Relaxed crystal structures

AlVO4 (Cmcm), relaxed in r2SCAN+U:
{"group": "Cmcm", "cell": {"a": 5.497, "b": 8.07, "c": 5.822}, "sites": [["Al", "4a", 0, 0, 0], ["V", "4c", 0, 0.3576, 0.25], ["O", "8f", 0, 0.2332, 0.0256], ["O", "8g", 0.2713, 0.4807, 0.25]]}

VSiO4 (Cmcm), relaxed in r2SCAN+U:
{"group": "Cmcm", "cell": {"a": 5.32, "b": 7.783, "c": 6.177}, "sites": [["V", "4a", 0, 0, 0], ["Si", "4c", 0, 0.353, 0.25], ["O", "8f", 0, 0.229, 0.0396], ["O", "8g", 0.255, 0.4714, 0.25]]}

GaVO3 (P-1), relaxed in r2SCAN+U:
{"group": "P-1", "cell": {"a": 3.073, "b": 5.896, "c": 6.358, "alpha": 102.82, "beta": 103.73, "gamma": 91.62}, "sites": [["Ga", "2i", 0.0855, 0.2944, 0.1824], ["V", "2i", 0.3517, 0.1822, 0.6838], ["O", "2i", 0.1636, 0.6035, 0.3235], ["O", "2i", 0.1671, 0.0655, 0.3454], ["O", "2i", 0.4986, 0.2425, 0.0113]]}

Al3VO6 (C2/m), relaxed in r2SCAN+U:
{"group": "C2/m", "cell": {"a": 11.993, "b": 2.955, "c": 11.446, "beta": 103.59}, "sites": [["V", "4i", 0.3427, 0, 0.8385], ["Al", "4i", 0.344, 0, 0.3456], ["Al", "4i", 0.0882, 0, 0.3993], ["Al", "4i", 0.0935, 0, 0.8948], ["O", "4i", 0.1629, 0, 0.0475], ["O", "4i", 0.1551, 0, 0.5529], ["O", "4i", 0.4887, 0, 0.1284], ["O", "4i", 0.4944, 0, 0.6287], ["O", "4i", 0.8309, 0, 0.223], ["O", "4i", 0.8223, 0, 0.7062]]}

Al3VO6 (P-1), relaxed in r2SCAN+U:
{"group": "P-1", "cell": {"a": 2.956, "b": 6.175, "c": 11.446, "alpha": 103.36, "beta": 90.75, "gamma": 76.2}, "sites": [["V", "2i", 0.6708, 0.6851, 0.8383], ["Al", "2i", 0.6492, 0.6882, 0.3458], ["Al", "2i", 0.9061, 0.1763, 0.3992], ["Al", "2i", 0.9083, 0.1868, 0.8949], ["O", "2i", 0.8397, 0.3256, 0.0477], ["O", "2i", 0.8476, 0.3099, 0.5528], ["O", "2i", 0.5116, 0.9772, 0.1281], ["O", "2i", 0.513, 0.9887, 0.6288], ["O", "2i", 0.1623, 0.6618, 0.2229], ["O", "2i", 0.1906, 0.6442, 0.706]]}

Al3VO6 (C2), relaxed in r2SCAN+U:
{"group": "C2", "cell": {"a": 11.992, "b": 2.956, "c": 11.445, "beta": 103.57}, "sites": [["V", "4c", 0.3425, 0.025, 0.8384], ["Al", "4c", 0.3441, 0.0279, 0.3458], ["Al", "4c", 0.0882, 0.03, 0.3991], ["Al", "4c", 0.0934, 0.0069, 0.8949], ["O", "4c", 0.1628, 1.0029, 0.0477], ["O", "4c", 0.1549, 0.029, 0.5528], ["O", "4c", 0.4887, 0.0065, 0.128], ["O", "4c", 0.4944, 0.03, 0.6289], ["O", "4c", 0.8309, 0.0209, 0.2229], ["O", "4c", 0.8221, 0.0313, 0.706]]}

Al3VO6 (C2/c), relaxed in r2SCAN+U:
{"group": "C2/c", "cell": {"a": 9.329, "b": 8.523, "c": 5.042, "beta": 100.16}, "sites": [["Al", "8f", 0.1942, 0.0929, 0.3044], ["V", "4e", 0, 0.7692, 0.25], ["Al", "4e", 0, 0.4081, 0.25], ["O", "8f", 0.112, 0.2537, 0.1224], ["O", "8f", 0.1096, 0.4188, 0.6146], ["O", "8f", 0.138, 0.0777, 0.6189]]}

Al3VO6 (Pna21), relaxed in r2SCAN+U:
{"group": "Pna2_1", "cell": {"a": 4.932, "b": 8.45, "c": 9.019}, "sites": [["V", "4a", 0.686, 0.8387, 0], ["Al", "4a", 0.1837, 0.3417, 0.7803], ["Al", "4a", 0.8178, 0.6513, 0.6891], ["Al", "4a", 0.6787, 0.4642, 0.9926], ["O", "4a", 0.3254, 0.8497, 0.8863], ["O", "4a", 0.029, 0.4922, 0.6304], ["O", "4a", 0.4785, 0.6712, 0.6336], ["O", "4a", 0.5301, 0.6734, 0.1332], ["O", "4a", 0.8482, 0.3299, 0.8689], ["O", "4a", 0.3483, 0.4897, 0.9002]]}

Al3VO6 (P1), relaxed in r2SCAN+U:
{"group": "P1", "cell": {"a": 4.807, "b": 5.187, "c": 12.119, "alpha": 93.37, "beta": 90.21, "gamma": 117.53}, "sites": [["Al", "1a", 0, 0, 0], ["Al", "1a", 0.0023, 0.9931, 0.4858], ["Al", "1a", 0.2749, 0.5365, 0.4193], ["Al", "1a", 0.3346, 0.6602, 0.646], ["Al", "1a", 0.3355, 0.6618, 0.1622], ["Al", "1a", 0.6049, 0.2027, 0.5824], ["Al", "1a", 0.6052, 0.2057, 0.0973], ["Al", "1a", 0.6707, 0.3289, 0.3246], ["Al", "1a", 0.9412, 0.8706, 0.2577], ["V", "1a", 0.2726, 0.5416, 0.9276], ["V", "1a", 0.6746, 0.3316, 0.8228], ["V", "1a", 0.9446, 0.8704, 0.7544], ["O", "1a", 0.0101, 0.7007, 0.3894], ["O", "1a", 0.0333, 0.3651, 0.5526], ["O", "1a", 0.1194, 0.5989, 0.7774], ["O", "1a", 0.175, 0.9321, 0.6106], ["O", "1a", 0.233, 0.1602, 0.8625], ["O", "1a", 0.2606, 0.8391, 0.0308], ["O", "1a", 0.3426, 0.3676, 0.0685], ["O", "1a", 0.3703, 0.0353, 0.229], ["O", "1a", 0.4457, 0.2677, 0.4525], ["O", "1a", 0.5, 0.5998, 0.2906], ["O", "1a", 0.5761, 0.8273, 0.5149], ["O", "1a", 0.589, 0.4901, 0.6793], ["O", "1a", 0.6671, 0.0285, 0.7143], ["O", "1a", 0.7161, 0.7142, 0.8989], ["O", "1a", 0.7734, 0.9315, 0.1283], ["O", "1a", 0.8239, 0.2568, 0.9671], ["O", "1a", 0.9078, 0.4985, 0.191], ["O", "1a", 0.9352, 0.164, 0.353]]}
